Relaxed point defects in Ta4Pd (Fmmm)

Each is one defect in a periodic cell, named by the atoms that it adds and removes. Nearby atoms may have rearranged, and its site needn't be the most stable one. Unless it was free, the lattice is the bulk crystal's, which may come from another functional.

One interstitial O atom (OPd12Ta48), relaxed in r2SCAN with the lattice free:
61
Lattice="0 8.9741 0 5.224 -4.487 11.1545 20.8958 0 22.3089" pbc="T T T"
Ta 1.792 -0.008 2.095
Ta 1.726 4.479 2.12
Ta 3.484 -0.008 4.415
Ta 3.484 4.479 4.395
Ta 3.484 -2.275 6.777
Ta 5.184 -0.008 6.793
Ta 3.484 2.258 6.777
Ta 5.253 4.479 6.777
Ta 5.229 -2.257 9.033
Ta 6.975 -0.008 9.025
Ta 5.229 2.241 9.033
Ta 6.984 4.479 9.026
Pd 6.965 -2.253 11.149
Pd 8.708 -0.008 11.144
Pd 6.965 2.237 11.149
Pd 8.708 4.479 11.132
Ta 10.4 4.479 13.249
Ta 8.708 -2.231 13.282
Ta 10.466 -0.008 13.274
Ta 8.708 2.215 13.282
Ta 12.187 2.237 13.283
Ta 12.187 6.721 13.283
Ta 10.419 -2.2 15.56
Ta 12.208 -0.008 15.558
Ta 10.419 2.184 15.56
Ta 13.932 2.265 15.559
Ta 11.876 4.479 15.567
O 13.932 4.479 15.566
Ta 13.932 6.693 15.559
Ta 13.932 4.479 17.839
Ta 12.186 -2.254 17.912
Ta 13.932 -0.008 17.898
Ta 12.186 2.238 17.912
Ta 15.678 2.238 17.912
Ta 15.678 6.72 17.912
Ta 13.932 -2.263 20.171
Ta 15.656 -0.008 20.181
Ta 13.932 2.247 20.171
Ta 17.411 2.23 20.187
Ta 15.665 4.479 20.179
Ta 17.411 6.728 20.187
Pd 15.675 -2.25 22.304
Pd 17.432 -0.008 22.328
Pd 20.88 -0.008 22.328
Pd 15.675 2.234 22.304
Pd 19.156 2.231 22.324
Pd 17.423 4.479 22.312
Pd 20.889 4.479 22.312
Pd 19.156 6.727 22.324
Ta 20.901 2.234 24.438
Ta 20.901 6.724 24.438
Ta 19.156 -0.008 24.484
Ta 19.156 4.479 24.47
Ta 21.212 -0.008 26.721
Ta 22.669 2.287 26.714
Ta 20.88 4.479 26.712
Ta 22.669 6.671 26.714
Ta 22.68 -0.008 29.102
Ta 22.611 4.479 29.085
Ta 24.38 -0.008 31.347
Ta 24.38 4.479 31.348
